Relaxed structures: P41212 SiO2(101) on P212121 As2O5(101)

2 cells of SiO2(101) on 1 of As2O5(101), with [10-1] along [010]; the film is strained by +0.2% and −0.9% in the plane and +0.0% along its normal. The learned potential PET-MAD placed the film on the substrate, for up to three pairs of terminations. DFT then relaxed up to 6 Å on each side of the interface, with the rest of the substrate held and the rest of the film rigid, and the same atoms of each slab alone.

The interface (40 As, 180 O and 40 Si atoms), relaxed in r2SCAN+rVV10:
260
Lattice="8.477 0 0 0 9.8183 0 0 0 53.76" pbc="T T F"
As 1.404 9.415 6.598
O 1.813 1.319 6.915
O 5.272 8.39 6.939
O 7.635 3.137 7.021
O 4.232 0.938 7.686
O 2.526 8.623 7.733
O 8.443 9.268 7.681
O 1.896 3.56 7.938
As 2.942 2.106 8.033
O 6.393 6.059 8.004
As 4.225 9.027 7.965
O 4.34 3.249 8.063
O 4.961 5.98 8.114
As 0.158 3.443 8.228
O 0.06 4.979 9.018
As 4.604 4.565 9.119
As 8.228 8.951 9.343
O 0.106 2.148 9.413
O 2.72 1.589 9.647
O 6.617 9.401 9.582
As 7.144 5.91 9.7
O 8.396 7.29 9.665
O 4.175 8.697 9.659
O 6.1 4.337 9.851
O 3.306 4.872 10.126
O 0.942 9.674 10.283
O 5.849 6.895 10.452
As 1.25 1.683 10.711
As 5.539 8.612 10.872
O 1.542 3.382 11.248
O 5.129 0.58 11.294
O 7.606 5.354 11.366
O 4.192 2.954 11.689
O 8.257 1.602 11.78
As 2.944 4.275 11.912
O 2.308 0.93 12.018
O 1.901 5.788 11.97
O 6.918 8.707 12.03
O 4.268 8.068 12.085
As 3.958 1.348 12.216
O 4.421 5.242 12.454
As 0.28 5.743 12.492
As 4.519 6.768 13.169
O 0.182 7.269 13.207
As 8.197 1.344 13.445
O 0.039 4.415 13.542
O 2.683 3.81 13.629
O 6.565 1.788 13.683
O 6.151 6.72 13.671
As 7.186 8.237 13.753
O 4.056 1.098 13.883
O 8.438 9.553 13.968
O 0.924 2.098 14.346
O 3.315 7.101 14.296
O 5.794 9.145 14.423
As 1.291 3.865 14.756
As 5.529 1.015 14.991
O 1.555 5.554 15.324
O 5.162 2.783 15.401
O 7.553 7.598 15.451
O 4.2 5.146 15.779
O 8.294 3.783 15.864
As 2.948 6.462 15.995
O 6.922 1.07 16.119
O 2.326 3.093 16.064
O 1.912 7.979 16.076
O 4.277 0.465 16.206
As 3.958 3.537 16.302
O 4.421 7.43 16.54
As 0.28 7.931 16.578
As 4.519 8.956 17.255
O 0.182 9.457 17.293
As 8.197 3.532 17.531
O 0.039 6.603 17.628
O 2.683 5.998 17.715
As 7.186 0.607 17.839
O 6.565 3.976 17.77
O 6.151 8.909 17.757
O 4.056 3.286 17.969
O 8.438 1.923 18.054
O 0.924 4.286 18.433
O 3.315 9.289 18.382
O 5.794 1.515 18.509
As 1.291 6.053 18.842
As 5.529 3.203 19.077
O 1.555 7.742 19.41
O 5.162 4.971 19.487
O 7.553 9.787 19.537
O 4.2 7.334 19.866
O 8.294 5.971 19.951
As 2.948 8.65 20.081
O 1.912 0.348 20.163
O 6.922 3.259 20.205
O 2.326 5.281 20.15
O 4.277 2.653 20.292
As 3.958 5.725 20.388
O 4.421 9.618 20.626
As 0.28 0.301 20.664
As 4.519 1.326 21.341
O 0.182 1.827 21.379
As 8.095 5.779 21.624
O 2.663 8.046 21.729
O 0.009 8.777 21.703
O 6.161 1.246 21.796
O 6.414 6.136 21.841
As 7.21 2.766 21.898
O 8.386 4.155 22.077
O 3.99 5.556 22.127
O 3.308 1.957 22.344
O 5.696 3.574 22.476
O 0.753 6.541 22.64
As 1.346 8.307 22.894
O 1.61 0.238 23.038
As 5.401 5.105 23.153
O 4.257 9.752 23.492
O 7.475 2.264 23.649
As 2.892 1.203 23.903
O 7.009 5.363 23.981
O 1.738 2.505 24.221
O 2.494 7.632 24.223
O 0.067 8.426 24.275
O 4.37 4.784 24.559
O 5.044 7.324 24.573
O 4.226 2.179 24.688
As 3.76 8.717 24.757
As 0.178 2.158 24.863
O 2.672 0.203 25.346
As 7.386 4.871 25.565
O 0.215 3.757 25.691
O 0.291 6.137 25.835
As 0.216 7.835 25.845
O 0 0.966 25.925
As 4.47 3.358 25.869
O 6.256 3.503 25.877
As 5.631 7.469 26.212
O 4.622 8.934 26.26
O 6.285 5.827 26.429
O 7.141 8.367 26.428
O 3.035 4.048 26.783
O 1.456 8.285 26.945
O 4.728 2.18 27.208
O 4.864 7.004 27.712
O 7.337 1.881 28.277
Si 2.234 4.007 28.264
Si 5.782 2.279 28.439
O 1.045 5.117 28.493
Si 1.796 8.802 28.528
O 1.451 2.626 28.642
O 7.459 6.704 28.558
O 0.765 0.15 28.849
O 5.837 3.854 28.878
Si 5.946 7.125 28.938
O 3.305 9.227 28.961
Si 0.225 1.642 29.107
O 5.976 8.717 29.17
Si 0.346 6.311 29.333
O 3.318 4.384 29.416
O 1.425 7.513 29.421
O 5.084 1.32 29.576
Si 4.715 9.575 29.731
Si 4.842 4.621 29.882
O 5.266 6.183 30.051
O 8.254 1.716 30.692
O 8.23 6.131 30.842
O 5.102 3.965 31.31
O 4.793 9.085 31.272
Si 0.086 1.771 32.286
Si 0.099 6.643 32.338
O 1.648 1.395 32.374
O 1.674 6.363 32.386
O 8.314 3.297 32.762
Si 4.626 3.648 32.782
O 8.314 8.206 32.762
Si 4.626 8.558 32.782
O 4.145 2.113 32.874
O 4.145 7.022 32.874
Si 2.906 1.192 33.344
O 3.385 4.566 33.254
Si 2.906 6.101 33.344
O 3.385 9.475 33.254
O 7.709 0.841 33.365
O 7.709 5.75 33.365
O 5.893 3.872 33.754
Si 7.469 4.214 33.787
O 5.893 8.781 33.754
Si 7.469 9.123 33.787
O 2.439 1.539 34.849
O 2.439 6.448 34.849
O 8 3.993 35.292
O 8 8.903 35.292
O 4.552 1.41 36.379
Si 2.978 1.759 36.352
O 4.552 6.319 36.379
Si 2.978 6.669 36.352
O 2.745 3.297 36.776
Si 7.534 3.648 36.796
O 2.745 8.206 36.776
Si 7.534 8.558 36.796
O 7.053 2.113 36.888
O 7.053 7.022 36.888
O 6.293 4.566 37.268
O 6.293 9.475 37.268
O 2.139 0.841 37.379
Si 5.814 1.192 37.358
O 2.139 5.75 37.379
Si 5.814 6.101 37.358
O 0.324 3.872 37.768
Si 1.9 4.214 37.801
O 0.324 8.781 37.768
Si 1.9 9.123 37.801
O 5.347 1.539 38.863
O 5.347 6.448 38.863
O 2.431 3.993 39.306
O 2.431 8.903 39.306
O 7.46 1.41 40.393
Si 5.886 1.759 40.366
O 7.46 6.319 40.393
Si 5.886 6.669 40.366
O 5.653 3.297 40.79
Si 1.965 3.648 40.811
O 5.653 8.206 40.79
Si 1.965 8.558 40.811
O 1.484 2.113 40.903
O 1.484 7.022 40.903
O 0.724 4.566 41.282
O 0.724 9.475 41.282
O 5.048 0.841 41.393
Si 0.245 1.192 41.372
O 5.048 5.75 41.393
Si 0.245 6.101 41.372
O 3.228 3.869 41.803
Si 4.809 4.212 41.81
O 3.228 8.778 41.803
Si 4.809 9.121 41.81
O 8.284 1.554 42.864
O 8.284 6.464 42.864
O 5.289 4.003 43.344
O 5.289 8.912 43.344
Si 8.464 2.006 44.394
Si 8.464 6.915 44.394
O 8.132 3.553 44.533
O 8.132 8.462 44.533
O 1.638 1.784 44.704
O 1.638 6.694 44.704
Si 4.86 3.817 44.878
Si 4.86 8.726 44.878
Si 3.068 1.302 45.011
Si 3.068 6.211 45.011
O 4.281 2.284 45.076
O 3.461 4.699 45.123
O 4.281 7.193 45.076
O 3.461 9.608 45.123
O 7.621 1.069 45.347
O 7.621 5.978 45.347
O 5.981 4.112 45.934
Si 7.649 4.414 45.897
O 5.981 9.022 45.934
Si 7.649 9.323 45.897
O 0.032 4.12 47.131
O 0.032 9.029 47.131

The strained slab of P41212 SiO2(101) alone (80 O and 40 Si atoms), relaxed in r2SCAN+rVV10:
120
Lattice="8.477 0 0 0 9.8183 0 0 0 33.6" pbc="T T F"
O 4.651 1.698 6.941
O 4.651 6.606 6.944
O 7.319 1.743 7.925
O 7.318 6.651 7.923
Si 5.65 2.05 8.043
Si 5.649 6.961 8.044
O 5.75 3.634 8.536
O 5.753 8.543 8.541
O 1.378 2.393 8.712
O 0.651 4.878 8.65
O 1.377 7.301 8.713
O 0.653 9.787 8.651
Si 1.846 3.883 8.756
Si 1.847 8.791 8.756
Si 0.013 1.46 8.926
Si 0.011 6.369 8.925
O 3.253 4.342 9.174
O 3.254 9.25 9.176
O 5.288 1.203 9.468
Si 4.9 4.567 9.488
O 5.288 6.11 9.467
Si 4.901 9.478 9.489
O 8.098 1.557 10.488
O 8.098 6.466 10.487
O 5.064 4.035 11.002
O 5.064 8.945 11.003
Si 0.07 1.761 12.026
Si 0.07 6.67 12.026
O 1.647 1.412 12.058
O 1.647 6.321 12.058
O 8.316 3.3 12.46
Si 4.629 3.652 12.48
O 8.316 8.209 12.46
Si 4.629 8.561 12.48
O 4.147 2.117 12.572
O 4.147 7.026 12.572
Si 2.908 1.196 13.042
O 3.388 4.569 12.952
Si 2.908 6.105 13.042
O 3.388 9.478 12.952
O 7.711 0.844 13.063
O 7.711 5.753 13.063
O 5.895 3.875 13.452
Si 7.471 4.217 13.485
O 5.895 8.784 13.452
Si 7.471 9.126 13.485
O 2.441 1.542 14.547
O 2.441 6.451 14.547
O 8.002 3.997 14.99
O 8.002 8.906 14.99
Si 2.98 1.763 16.049
Si 2.98 6.672 16.049
O 4.555 1.414 16.077
O 4.555 6.323 16.077
O 2.747 3.3 16.474
Si 7.537 3.652 16.494
O 2.747 8.209 16.474
Si 7.537 8.561 16.494
O 7.055 2.117 16.586
O 7.055 7.026 16.586
O 6.296 4.569 16.966
O 6.296 9.478 16.966
O 2.142 0.844 17.077
Si 5.816 1.196 17.056
O 2.142 5.753 17.077
Si 5.816 6.105 17.056
O 0.326 3.875 17.466
Si 1.902 4.217 17.499
O 0.326 8.784 17.466
Si 1.902 9.126 17.499
O 5.349 1.542 18.561
O 5.349 6.451 18.561
O 2.433 3.997 19.004
O 2.433 8.906 19.004
O 7.463 1.414 20.091
Si 5.888 1.763 20.064
O 7.463 6.323 20.091
Si 5.888 6.672 20.064
O 5.655 3.3 20.488
Si 1.968 3.652 20.508
O 5.655 8.209 20.488
Si 1.968 8.561 20.508
O 1.486 2.117 20.6
O 1.486 7.026 20.6
O 0.727 4.569 20.98
O 0.727 9.478 20.98
O 5.05 0.844 21.091
Si 0.247 1.196 21.07
O 5.05 5.753 21.091
Si 0.247 6.105 21.07
O 3.23 3.873 21.501
Si 4.811 4.215 21.508
O 3.23 8.782 21.501
Si 4.811 9.124 21.508
O 8.287 1.558 22.562
O 8.287 6.467 22.562
O 5.292 4.006 23.042
O 5.292 8.915 23.042
Si 8.466 2.009 24.092
Si 8.466 6.918 24.092
O 8.134 3.557 24.231
O 8.134 8.466 24.231
O 1.641 1.788 24.402
O 1.641 6.697 24.402
Si 4.862 3.82 24.576
Si 4.862 8.729 24.576
Si 3.07 1.305 24.709
Si 3.07 6.215 24.709
O 4.283 2.287 24.774
O 3.463 4.702 24.821
O 4.283 7.196 24.774
O 3.463 9.612 24.821
O 7.623 1.072 25.045
O 7.623 5.981 25.045
O 5.984 4.116 25.632
Si 7.651 4.417 25.594
O 5.984 9.025 25.632
Si 7.651 9.326 25.594
O 0.035 4.124 26.829
O 0.035 9.033 26.829
